Relaxed structures: Li(110) on W-ended WC(0001) (tungsten carbide structure)

The metal film is strained to fit the substrate, and the learned potential PET-MAD placed it. DFT then relaxed the substrate's upper half and the film's two nearest planes, with the rest of the film rigid.

The strained film alone (40 Li atoms), relaxed in r2SCAN+rVV10:
40
Lattice="4.36 2.5173 0 -8.72 15.1036 0 0 0 27.7034" pbc="T T F"
Li 2.529 3.245 14.931
Li -0.528 3.483 14.932
Li 0.761 6.247 14.931
Li -2.298 6.497 14.931
Li -1.006 9.263 14.931
Li -4.061 9.515 14.931
Li -2.746 12.294 14.931
Li -5.788 12.556 14.931
Li -4.472 15.335 14.932
Li -7.509 15.594 14.932
Li 0.212 1.911 17.302
Li 1.519 4.673 17.298
Li -1.54 4.92 17.296
Li -0.241 7.688 17.295
Li -3.3 7.939 17.296
Li -1.993 10.709 17.295
Li -5.042 10.965 17.295
Li -3.729 13.742 17.296
Li -6.774 13.999 17.296
Li -5.46 16.769 17.301
Li 2.289 3.111 19.732
Li -0.763 3.363 19.732
Li 0.545 6.132 19.732
Li -2.507 6.384 19.732
Li -1.199 9.153 19.732
Li -4.251 9.405 19.732
Li -2.943 12.174 19.732
Li -5.995 12.425 19.732
Li -4.687 15.194 19.732
Li -7.739 15.446 19.732
Li 0.109 1.853 22.188
Li 1.417 4.622 22.188
Li -1.635 4.873 22.188
Li -0.327 7.642 22.188
Li -3.379 7.894 22.188
Li -2.071 10.663 22.188
Li -5.123 10.915 22.188
Li -3.815 13.684 22.188
Li -6.867 13.936 22.188
Li -5.559 16.705 22.188

The substrate's slab alone (36 C and 36 W atoms), relaxed in r2SCAN+rVV10:
72
Lattice="4.36 2.5173 0 -8.72 15.1036 0 0 0 27.7034" pbc="T T F"
C 1.447 0.84 5.5
C -0.007 3.357 5.5
C 2.9 3.357 5.5
C -1.46 5.874 5.5
C 1.447 5.874 5.5
C -2.913 8.392 5.5
C -0.007 8.392 5.5
C -4.367 10.909 5.5
C -1.46 10.909 5.5
C -5.82 13.426 5.5
C -2.913 13.426 5.5
C -4.367 15.944 5.5
W 1.45 2.518 6.59
W 4.357 2.518 6.59
W -0.003 5.036 6.59
W 2.903 5.036 6.59
W -1.456 7.553 6.59
W 1.45 7.553 6.59
W -2.91 10.07 6.59
W -0.003 10.07 6.59
W -4.363 12.587 6.59
W -1.457 12.587 6.59
W -5.817 15.105 6.59
W -2.91 15.105 6.59
C 1.453 0.839 8.089
C 0 3.356 8.089
C 2.907 3.356 8.089
C -1.453 5.874 8.089
C 1.453 5.874 8.089
C -2.907 8.391 8.089
C 0 8.391 8.089
C -4.36 10.908 8.089
C -1.453 10.908 8.089
C -5.813 13.425 8.089
C -2.907 13.425 8.089
C -4.36 15.943 8.089
W 1.452 2.517 9.459
W 4.359 2.517 9.459
W -0.001 5.034 9.459
W 2.906 5.034 9.459
W -1.454 7.552 9.459
W 1.453 7.552 9.459
W -2.908 10.069 9.459
W -0.001 10.069 9.459
W -4.361 12.586 9.459
W -1.454 12.586 9.459
W -5.814 15.103 9.459
W -2.908 15.103 9.459
C 1.452 0.839 10.905
C -0.001 3.356 10.905
C 2.905 3.356 10.905
C -1.455 5.873 10.905
C 1.452 5.873 10.905
C -2.908 8.39 10.905
C -0.001 8.39 10.905
C -4.361 10.908 10.905
C -1.455 10.908 10.905
C -5.815 13.425 10.905
C -2.908 13.425 10.905
C -4.361 15.942 10.905
W 0 0 12.258
W -1.454 2.517 12.258
W 1.453 2.517 12.258
W -2.907 5.035 12.258
W -0.001 5.035 12.258
W -4.361 7.552 12.258
W -1.454 7.552 12.258
W -5.814 10.069 12.258
W -2.907 10.069 12.258
W -7.267 12.586 12.258
W -4.36 12.586 12.258
W -5.814 15.104 12.258

The strained film alone (40 Li atoms), relaxed in r2SCAN+rVV10:
40
Lattice="4.36 2.5173 0 -8.72 15.1036 0 0 0 27.7034" pbc="T T F"
Li 2.227 3.082 14.477
Li -0.825 3.334 14.477
Li 0.483 6.103 14.477
Li -2.569 6.354 14.477
Li -1.261 9.123 14.477
Li -4.313 9.375 14.477
Li -3.005 12.144 14.477
Li -6.057 12.396 14.477
Li -4.749 15.165 14.477
Li -7.801 15.416 14.477
Li 0.047 1.821 16.86
Li 1.355 4.59 16.86
Li -1.698 4.841 16.86
Li -0.39 7.61 16.86
Li -3.442 7.862 16.86
Li -2.133 10.631 16.86
Li -5.186 10.883 16.86
Li -3.877 13.652 16.86
Li -6.93 13.904 16.86
Li -5.622 16.673 16.86
Li 2.226 3.076 19.307
Li -0.826 3.328 19.307
Li 0.482 6.097 19.307
Li -2.57 6.349 19.307
Li -1.262 9.117 19.307
Li -4.314 9.369 19.307
Li -3.006 12.138 19.307
Li -6.058 12.39 19.307
Li -4.75 15.159 19.307
Li -7.802 15.411 19.307
Li 0.046 1.817 21.764
Li 1.354 4.586 21.764
Li -1.698 4.838 21.764
Li -0.39 7.607 21.764
Li -3.442 7.859 21.764
Li -2.134 10.628 21.764
Li -5.186 10.88 21.764
Li -3.878 13.649 21.764
Li -6.93 13.9 21.764
Li -5.622 16.669 21.764
